Relaxed crystal structures

MgInAlS4 (P4122), relaxed in r2SCAN+rVV10:
{"group": "P4_122", "cell": {"a": 7.366, "c": 10.41}, "sites": [["Mg", "4a", 0, 0.2401, 0], ["In", "4b", 0.5, 0.2375, 0], ["Al", "4c", 0.252, 0.252, 0.375], ["S", "8d", 1.0026, 0.7542, 0.2538], ["S", "8d", 0.5099, 0.2468, 0.2504]]}

Ti4InAlN2 (P-3m1), relaxed in r2SCAN+rVV10:
{"group": "P-3m1", "cell": {"a": 3.015, "c": 27.607}, "sites": [["Ti", "2d", "1/3", "2/3", 0.0417], ["Ti", "2d", "1/3", "2/3", 0.2024], ["Ti", "2d", "1/3", "2/3", 0.5413], ["Ti", "2d", "1/3", "2/3", 0.7148], ["In", "2d", "1/3", "2/3", 0.3719], ["Al", "2d", "1/3", "2/3", 0.8781], ["N", "1a", 0, 0, 0], ["N", "1b", 0, 0, 0.5], ["N", "2c", 0, 0, 0.2442]]}

MgInAlS4 (P3m1), relaxed in r2SCAN+rVV10:
{"group": "P3m1", "cell": {"a": 3.787, "c": 12.423}, "sites": [["Mg", "1a", 0, 0, 0], ["Al", "1b", "1/3", "2/3", 0.2821], ["In", "1c", "2/3", "1/3", 0.7025], ["S", "1b", "1/3", "2/3", 0.108], ["S", "1c", "2/3", "1/3", 0.354], ["S", "1c", "2/3", "1/3", 0.893], ["S", "1b", "1/3", "2/3", 0.6067]]}
